Relaxed structures: P21/c MoO2(010) on C2/m Ga2O3(100)

2 cells of MoO2(010) on 3 of Ga2O3(100), with [001] along [001]; the film is strained by +3.0% and −4.7% in the plane and +0.5% along its normal. The learned potential PET-MAD placed the film on the substrate, for up to three pairs of terminations. DFT then relaxed up to 6 Å on each side of the interface, with the rest of the substrate held and the rest of the film rigid, and the same atoms of each slab alone.

The strained slab of P21/c MoO2(010) alone (20 Mo and 40 O atoms), relaxed in r2SCAN+rVV10:
60
Lattice="0 5.807 0 -9.119 0 0 0 0 25.6" pbc="T T F"
O -5.164 0.491 6.699
O -7.429 1.882 6.685
O -0.605 3.394 6.699
O -2.87 4.785 6.685
Mo -8.778 2.328 7.989
Mo -4.218 5.231 7.989
Mo -6.462 0.972 8.051
Mo -1.903 3.876 8.051
O -1.477 2.033 8.672
O -6.036 4.937 8.672
O -8.229 0.537 8.755
O -3.67 3.44 8.755
O -3.661 0.581 9.305
O -5.864 2.194 9.347
O -8.22 3.484 9.305
O -1.305 5.098 9.347
Mo -2.016 1.043 10.363
Mo -4.099 2.235 10.415
Mo -6.576 3.946 10.363
Mo -8.659 5.138 10.415
O -0.21 1.071 11.285
O -4.769 3.974 11.285
O -2.471 2.699 11.393
O -7.03 5.602 11.393
O -7.042 2.693 11.739
O -2.482 5.597 11.739
O -4.782 1.061 11.817
O -0.223 3.965 11.817
Mo -6.542 1.077 12.836
Mo -8.665 2.24 12.76
Mo -1.982 3.98 12.836
Mo -4.106 5.143 12.76
O -1.286 2.285 13.822
O -5.846 5.188 13.822
O -8.146 0.663 13.9
O -3.587 3.567 13.9
O -3.595 0.651 14.181
O -8.154 3.554 14.181
O -5.864 2.284 14.271
O -1.305 5.188 14.271
Mo -1.981 1.083 15.177
Mo -4.097 2.266 15.247
Mo -6.54 3.986 15.177
Mo -8.657 5.17 15.247
O -0.238 1.055 16.303
O -4.798 3.958 16.303
O -2.505 2.668 16.368
O -7.065 5.571 16.368
O -7.017 2.719 16.738
O -2.457 5.623 16.738
O -4.735 1.129 16.775
O -0.176 4.033 16.775
Mo -8.719 2.263 17.576
Mo -4.159 5.167 17.576
Mo -6.526 0.997 17.654
Mo -1.966 3.9 17.654
O -0.998 2.731 18.816
O -5.557 5.634 18.816
O -7.705 1.562 19.028
O -3.146 4.465 19.028
